Relaxed structures from a DFT study of SiHN(C(CH3)(NCH3))(CH3) adsorbed on Si-terminated IrSi(011) (axes b < a < c)

They can include metastable forms and reference structures, such as a clean host or a free molecule. Learned potentials proposed many of the starting structures, and made any amorphous part.

A slab (C4H10Ir48N2Si49), relaxed in rev-vdW-DF2 with the first 48 atoms held:
113
Lattice="13.176 0 0 -5.5698 11.9409 0 0 0 25" pbc="T T F"
Si 6.923 2.416 6
Si -0.296 2.818 6
Si 2.237 5.401 6
Si 8.194 5.803 6
Si -2.449 8.386 6
Si 3.507 8.788 6
Si 6.04 11.371 6
Si -1.179 11.774 6
Ir 0.398 0.6 6.788
Ir 4.62 2.107 6.788
Ir 8.888 3.585 6.788
Ir -0.066 5.092 6.788
Ir 4.201 6.571 6.788
Ir 8.423 8.078 6.788
Ir -0.485 9.556 6.788
Ir 3.737 11.063 6.788
Ir 6.696 0.194 7.05
Ir 10.963 1.672 7.05
Ir 2.009 3.179 7.05
Ir 6.277 4.657 7.05
Ir -2.677 6.164 7.05
Ir 1.59 7.643 7.05
Ir 5.812 9.15 7.05
Ir -3.096 10.628 7.05
Si 2.703 0.961 7.837
Si 8.66 1.364 7.837
Si 11.193 3.947 7.837
Si 3.973 4.349 7.837
Si 6.506 6.932 7.837
Si -0.713 7.334 7.837
Si 1.82 9.917 7.837
Si 7.777 10.319 7.837
Si 12.434 0.724 8.916
Si 5.215 1.126 8.916
Si 7.747 3.709 8.916
Si 0.528 4.111 8.916
Si 3.061 6.694 8.916
Si 9.018 7.096 8.916
Si -1.625 9.68 8.916
Si 4.331 10.082 8.916
Ir 10.131 0.415 9.704
Ir 1.222 1.894 9.704
Ir 5.444 3.401 9.704
Ir 9.712 4.879 9.704
Ir 0.758 6.386 9.704
Ir 5.025 7.864 9.704
Ir -3.929 9.371 9.704
Ir 0.339 10.849 9.704
Ir -1.375 2.97 9.918
Ir 2.837 4.499 9.905
Ir 7.114 5.962 9.915
Ir -1.854 7.472 9.91
Ir 2.423 8.938 9.899
Ir 6.647 10.465 9.919
Ir 3.324 0.022 9.965
Ir 7.524 1.492 9.971
Si 3.512 2.301 10.695
Si 9.526 2.647 10.744
Si -1.178 5.259 10.741
Si 4.822 5.64 10.739
Si 7.317 8.246 10.735
Si 0.126 8.626 10.724
Si 2.639 11.213 10.705
Si -4.541 11.593 10.762
Si 0.093 2.116 11.88
Si 6.13 2.472 11.867
Si 8.594 5.11 11.882
Si 1.444 5.452 11.879
Si 3.904 8.103 11.869
Si -3.247 8.468 11.884
Si -0.762 11.06 11.884
Si 5.25 11.457 11.876
Ir 2.176 3.222 12.534
Ir 1.593 7.798 12.529
Ir 10.982 1.836 12.628
Ir 6.281 4.81 12.589
Ir -2.53 6.245 12.593
Ir 5.945 9.237 12.576
Ir -3.079 10.778 12.644
Ir 6.785 0.266 12.785
Ir 8.368 2.856 12.778
Ir -0.488 4.312 12.79
Ir 3.678 5.857 12.795
Ir 7.984 7.299 12.789
Ir -0.996 8.838 12.773
Ir 3.278 10.29 12.76
Ir 7.48 11.816 12.815
Ir 4.163 1.304 12.943
Si 9.12 0.611 13.431
Si 1.826 1.036 13.447
Si 4.391 3.639 13.395
Si 10.336 4.031 13.41
Si -0.273 6.601 13.408
Si 5.658 7.019 13.405
Si 8.206 9.573 13.424
Si 1.007 9.922 13.607
Si 5.601 0.728 14.705
H 2.834 8.767 15.39
N 0.997 9.759 15.454
H 6.017 1.742 15.731
N -0.601 11.39 15.865
H 1.52 7.749 16
C 1.931 8.771 16.017
C 0.017 10.255 16.215
H 3.503 0.889 16.273
H -2.651 11.161 16.374
C -1.796 11.818 16.603
H 2.218 9.05 17.041
H -1.525 9.357 17.378
C -0.44 9.528 17.447
H 0.051 8.558 17.549
H -1.622 11.843 17.688
H -0.26 10.118 18.359

A slab (C4H10Ir48N2Si49), relaxed in rev-vdW-DF2 with the first 48 atoms held:
113
Lattice="13.176 0 0 -5.5698 11.9409 0 0 0 25" pbc="T T F"
Si 6.923 2.416 6
Si -0.296 2.818 6
Si 2.237 5.401 6
Si 8.194 5.803 6
Si -2.449 8.386 6
Si 3.507 8.788 6
Si 6.04 11.371 6
Si -1.179 11.774 6
Ir 0.398 0.6 6.788
Ir 4.62 2.107 6.788
Ir 8.888 3.585 6.788
Ir -0.066 5.092 6.788
Ir 4.201 6.571 6.788
Ir 8.423 8.078 6.788
Ir -0.485 9.556 6.788
Ir 3.737 11.063 6.788
Ir 6.696 0.194 7.05
Ir 10.963 1.672 7.05
Ir 2.009 3.179 7.05
Ir 6.277 4.657 7.05
Ir -2.677 6.164 7.05
Ir 1.59 7.643 7.05
Ir 5.812 9.15 7.05
Ir -3.096 10.628 7.05
Si 2.703 0.961 7.837
Si 8.66 1.364 7.837
Si 11.193 3.947 7.837
Si 3.973 4.349 7.837
Si 6.506 6.932 7.837
Si -0.713 7.334 7.837
Si 1.82 9.917 7.837
Si 7.777 10.319 7.837
Si 12.434 0.724 8.916
Si 5.215 1.126 8.916
Si 7.747 3.709 8.916
Si 0.528 4.111 8.916
Si 3.061 6.694 8.916
Si 9.018 7.096 8.916
Si -1.625 9.68 8.916
Si 4.331 10.082 8.916
Ir 10.131 0.415 9.704
Ir 1.222 1.894 9.704
Ir 5.444 3.401 9.704
Ir 9.712 4.879 9.704
Ir 0.758 6.386 9.704
Ir 5.025 7.864 9.704
Ir -3.929 9.371 9.704
Ir 0.339 10.849 9.704
Ir 7.522 1.504 9.901
Ir -1.377 2.983 9.92
Ir 2.83 4.486 9.915
Ir 7.118 5.962 9.917
Ir 2.44 8.947 9.901
Ir 6.633 10.45 9.904
Ir -1.822 7.503 9.978
Ir -2.272 11.924 9.972
Si 3.505 2.285 10.729
Si 9.508 2.647 10.734
Si 4.824 5.629 10.728
Si 7.308 8.239 10.728
Si 0.171 8.637 10.687
Si 2.624 11.236 10.713
Si -4.583 11.617 10.709
Si -1.195 5.258 10.77
Si 0.094 2.122 11.875
Si 6.124 2.457 11.876
Si 8.605 5.093 11.886
Si 1.419 5.443 11.88
Si 3.877 8.056 11.87
Si -3.272 8.426 11.86
Si -0.779 11.032 11.88
Si 5.247 11.427 11.881
Ir 6.824 0.229 12.542
Ir 1.543 7.79 12.518
Ir 10.97 1.806 12.586
Ir 2.148 3.248 12.596
Ir 6.28 4.798 12.575
Ir 5.925 9.202 12.562
Ir -2.555 6.216 12.656
Ir 3.281 10.24 12.728
Ir 4.177 1.297 12.758
Ir 8.359 2.835 12.781
Ir -0.505 4.296 12.818
Ir 3.663 5.825 12.775
Ir 7.968 7.282 12.787
Ir -3.06 10.729 12.8
Ir 7.505 11.799 12.79
Ir -1.045 8.764 12.868
Si 9.062 0.585 13.392
Si 1.836 1.061 13.412
Si 4.409 3.578 13.403
Si 10.323 3.996 13.426
Si 5.631 6.986 13.405
Si 8.137 9.551 13.407
Si -0.273 6.562 13.47
Si 0.995 9.945 13.556
Si -2.02 9.821 14.683
H 2.672 8.765 15.444
N 1.062 10.093 15.402
H -2.788 9.108 15.761
N -1.069 10.961 15.765
H 3.118 10.415 15.933
C 2.329 9.648 16.003
C 0.219 10.847 16.116
H -2.961 11.78 16.147
H 3.932 1.013 16.247
C -1.924 11.917 16.482
H 2.179 9.356 17.052
H 6.008 0.742 17.169
C 0.716 11.626 17.3
H 1.803 11.572 17.392
H -1.894 11.757 17.57
H 0.258 11.281 18.239

A slab (C4H10Ir48N2Si49), relaxed in rev-vdW-DF2 with the first 48 atoms held:
113
Lattice="13.176 0 0 -5.5698 11.9409 0 0 0 25" pbc="T T F"
Si 6.923 2.416 6
Si -0.296 2.818 6
Si 2.237 5.401 6
Si 8.194 5.803 6
Si -2.449 8.386 6
Si 3.507 8.788 6
Si 6.04 11.371 6
Si -1.179 11.774 6
Ir 0.398 0.6 6.788
Ir 4.62 2.107 6.788
Ir 8.888 3.585 6.788
Ir -0.066 5.092 6.788
Ir 4.201 6.571 6.788
Ir 8.423 8.078 6.788
Ir -0.485 9.556 6.788
Ir 3.737 11.063 6.788
Ir 6.696 0.194 7.05
Ir 10.963 1.672 7.05
Ir 2.009 3.179 7.05
Ir 6.277 4.657 7.05
Ir -2.677 6.164 7.05
Ir 1.59 7.643 7.05
Ir 5.812 9.15 7.05
Ir -3.096 10.628 7.05
Si 2.703 0.961 7.837
Si 8.66 1.364 7.837
Si 11.193 3.947 7.837
Si 3.973 4.349 7.837
Si 6.506 6.932 7.837
Si -0.713 7.334 7.837
Si 1.82 9.917 7.837
Si 7.777 10.319 7.837
Si 12.434 0.724 8.916
Si 5.215 1.126 8.916
Si 7.747 3.709 8.916
Si 0.528 4.111 8.916
Si 3.061 6.694 8.916
Si 9.018 7.096 8.916
Si -1.625 9.68 8.916
Si 4.331 10.082 8.916
Ir 10.131 0.415 9.704
Ir 1.222 1.894 9.704
Ir 5.444 3.401 9.704
Ir 9.712 4.879 9.704
Ir 0.758 6.386 9.704
Ir 5.025 7.864 9.704
Ir -3.929 9.371 9.704
Ir 0.339 10.849 9.704
Ir -1.367 2.98 9.905
Ir 2.831 4.481 9.899
Ir -1.849 7.474 9.915
Ir 2.43 8.955 9.919
Ir 6.634 10.457 9.918
Ir -2.26 11.926 9.909
Ir 7.546 1.529 9.964
Ir 7.103 5.957 9.971
Si 3.52 2.268 10.724
Si 9.531 2.663 10.696
Si -1.172 5.261 10.739
Si 4.802 5.638 10.705
Si 7.304 8.26 10.744
Si 0.135 8.624 10.736
Si -4.551 11.604 10.742
Si 2.611 11.234 10.763
Si 0.085 2.121 11.879
Si 6.101 2.493 11.884
Si 8.581 5.108 11.867
Si 1.448 5.472 11.869
Si 3.92 8.109 11.876
Si -3.246 8.457 11.883
Si -0.767 11.087 11.884
Si 5.241 11.428 11.881
Ir 10.932 1.843 12.535
Ir 2.148 3.249 12.528
Ir 6.825 0.274 12.644
Ir -2.54 6.234 12.589
Ir 1.613 7.801 12.577
Ir 5.953 9.237 12.629
Ir -3.085 10.796 12.593
Ir 4.186 1.342 12.774
Ir -0.491 4.318 12.795
Ir 6.304 4.77 12.786
Ir 3.695 5.83 12.759
Ir 7.982 7.298 12.778
Ir -1.004 8.83 12.79
Ir 3.302 10.282 12.815
Ir 7.476 11.83 12.791
Ir 8.354 2.833 12.947
Si 9.099 0.601 13.447
Si 1.853 1.052 13.409
Si 10.374 4.026 13.397
Si -0.275 6.603 13.405
Si 5.63 7.032 13.431
Si 8.216 9.579 13.41
Si 0.962 9.992 13.425
Si 4.32 3.616 13.605
Si 7.218 3.885 14.708
H 2.506 4.798 15.392
N 4.173 3.542 15.451
H 7.957 4.689 15.738
N 6.321 2.769 15.862
H 2.126 3.174 15.986
C 2.884 3.974 16.012
C 5.031 2.852 16.209
H 6.98 0.808 16.344
H 8.243 2.047 16.276
C 7.209 1.857 16.593
H 3.014 4.341 17.04
H 4.872 1.072 17.371
C 4.555 2.124 17.434
H 3.466 2.146 17.517
H 7.147 2.008 17.68
H 4.993 2.544 18.353

A slab (C4H10Ir48N2Si49), relaxed in rev-vdW-DF2 with the first 48 atoms held:
113
Lattice="13.176 0 0 -5.5698 11.9409 0 0 0 25" pbc="T T F"
Si 6.923 2.416 6
Si -0.296 2.818 6
Si 2.237 5.401 6
Si 8.194 5.803 6
Si -2.449 8.386 6
Si 3.507 8.788 6
Si 6.04 11.371 6
Si -1.179 11.774 6
Ir 0.398 0.6 6.788
Ir 4.62 2.107 6.788
Ir 8.888 3.585 6.788
Ir -0.066 5.092 6.788
Ir 4.201 6.571 6.788
Ir 8.423 8.078 6.788
Ir -0.485 9.556 6.788
Ir 3.737 11.063 6.788
Ir 6.696 0.194 7.05
Ir 10.963 1.672 7.05
Ir 2.009 3.179 7.05
Ir 6.277 4.657 7.05
Ir -2.677 6.164 7.05
Ir 1.59 7.643 7.05
Ir 5.812 9.15 7.05
Ir -3.096 10.628 7.05
Si 2.703 0.961 7.837
Si 8.66 1.364 7.837
Si 11.193 3.947 7.837
Si 3.973 4.349 7.837
Si 6.506 6.932 7.837
Si -0.713 7.334 7.837
Si 1.82 9.917 7.837
Si 7.777 10.319 7.837
Si 12.434 0.724 8.916
Si 5.215 1.126 8.916
Si 7.747 3.709 8.916
Si 0.528 4.111 8.916
Si 3.061 6.694 8.916
Si 9.018 7.096 8.916
Si -1.625 9.68 8.916
Si 4.331 10.082 8.916
Ir 10.131 0.415 9.704
Ir 1.222 1.894 9.704
Ir 5.444 3.401 9.704
Ir 9.712 4.879 9.704
Ir 0.758 6.386 9.704
Ir 5.025 7.864 9.704
Ir -3.929 9.371 9.704
Ir 0.339 10.849 9.704
Ir 7.529 1.51 9.916
Ir -1.377 2.975 9.916
Ir 2.841 4.491 9.919
Ir 7.11 5.957 9.912
Ir -1.848 7.478 9.914
Ir 2.436 8.955 9.922
Ir -2.261 11.926 9.893
Ir 6.647 10.459 9.969
Si 3.514 2.265 10.735
Si -1.176 5.259 10.732
Si 4.824 5.639 10.746
Si 7.328 8.235 10.726
Si 0.14 8.621 10.723
Si 2.621 11.235 10.731
Si -4.55 11.612 10.743
Si 9.51 2.659 10.75
Si 5.263 11.461 11.832
Si 0.094 2.089 11.909
Si 6.131 2.501 11.886
Si 8.589 5.133 11.88
Si 1.447 5.471 11.878
Si 3.933 8.117 11.885
Si -3.266 8.47 11.878
Si -0.786 11.091 11.862
Ir -3.097 10.825 12.528
Ir 6.829 0.277 12.582
Ir 10.976 1.846 12.616
Ir 2.138 3.239 12.571
Ir 6.288 4.837 12.613
Ir -2.539 6.257 12.58
Ir 1.605 7.817 12.577
Ir 4.185 1.335 12.799
Ir 8.367 2.891 12.809
Ir -0.496 4.321 12.782
Ir 3.678 5.859 12.795
Ir 7.973 7.333 12.778
Ir -1.016 8.841 12.769
Ir 5.906 9.256 12.793
Ir 3.299 10.308 12.8
Ir 7.464 11.768 12.987
Si 9.066 0.659 13.368
Si 4.394 3.617 13.399
Si 10.348 4.049 13.413
Si -0.275 6.603 13.39
Si 0.958 10.003 13.403
Si 1.861 1.028 13.461
Si 5.652 7.001 13.464
Si 8.337 9.565 13.622
Si 6.002 10.77 14.599
H -2.605 8.711 14.853
H 4.903 11.56 15.243
N 8.655 9.336 15.436
C -3.179 8.839 15.78
N 6.53 9.96 16.158
H -3.229 7.861 16.282
C 7.755 9.469 16.41
H -2.636 9.563 16.406
H 4.506 9.976 16.694
C 5.478 9.824 17.177
H 5.478 8.816 17.614
C 8.115 9.049 17.808
H 8.04 7.954 17.908
H -4.027 9.326 18.041
H 5.578 10.573 17.979
H 7.457 9.508 18.551
